Relaxed structures from a DFT study of the gas-phase reaction Al(CH3CH(CH3)O)(CH3)2 + cyclo[OSiH2OSiH2] → Al(OSiH2OSiH2CH3)(CH3CH(CH3)O)(CH3); second reactant: a molecular model of a siloxane ring of two Si, surface modeled: silica

They can include metastable forms and fragments. Learned potentials proposed many of the starting structures.

A free molecule (4 H, 2 O and 2 Si atoms, singlet), relaxed in ωB97X-D3(BJ):
8
pbc="F F F"
O 0.423 -0.207 1.088
Si -0.105 1.15 0.26
H 0.953 2.16 0.04
H -1.313 1.77 0.848
O -0.424 0.207 -1.088
Si 0.106 -1.15 -0.26
H 1.313 -1.769 -0.848
H -0.952 -2.16 -0.04

A free molecule (1 Al, 5 C, 17 H, 3 O and 2 Si atoms, singlet), relaxed in ωB97X-D3(BJ):
28
pbc="F F F"
Al 1.523 -0.4 0.382
C 2.886 -1.716 0.767
H 3.347 -1.528 1.752
H 3.695 -1.694 0.019
H 2.466 -2.735 0.792
C -2.361 -0.417 1.615
H -2.662 -1.117 0.821
H -2.178 -1.002 2.531
H -3.195 0.279 1.802
C -1.096 0.337 1.22
H -1.313 0.927 0.305
C -0.649 1.304 2.314
H -1.435 2.044 2.536
H 0.256 1.852 2.007
H -0.424 0.747 3.238
O -0.076 -0.604 0.936
C -1.449 -1.107 -2.35
H -2.152 -0.616 -3.041
H -1.828 -1.004 -1.323
H -1.409 -2.179 -2.6
Si 0.23 -0.353 -2.49
H 0.854 -0.595 -3.814
H 1.156 -1.056 -1.514
O 0.231 1.239 -2.14
Si 1.187 2.172 -1.16
H 2.158 2.9 -2.011
H 0.29 3.129 -0.468
O 1.948 1.192 -0.127

The reactants' complex (1 Al, 5 C, 17 H, 3 O and 2 Si atoms, singlet), relaxed in ωB97X-D3(BJ):
28
pbc="F F F"
Al -0.835 -0.153 -0.907
C -1.724 1.589 -1.104
H -1.806 2.148 -0.154
H -1.173 2.248 -1.798
H -2.746 1.487 -1.511
C -0.933 -1.543 -2.285
H -0.305 -1.287 -3.156
H -1.96 -1.687 -2.663
H -0.573 -2.525 -1.928
C 2.478 0.569 1.387
H 1.907 0.332 2.3
H 3.066 -0.322 1.113
H 3.173 1.393 1.615
C 1.53 0.937 0.249
H 0.963 1.844 0.551
C 2.284 1.263 -1.039
H 1.579 1.543 -1.839
H 2.853 0.381 -1.375
H 2.985 2.101 -0.896
O 0.634 -0.13 0.042
O -1.813 -0.982 0.576
Si -1.682 -0.168 2.084
H -3.034 0.121 2.6
H -0.821 1.021 2.091
O -1.016 -1.547 2.732
Si -1.106 -2.378 1.292
H 0.174 -2.786 0.704
H -2.098 -3.471 1.321
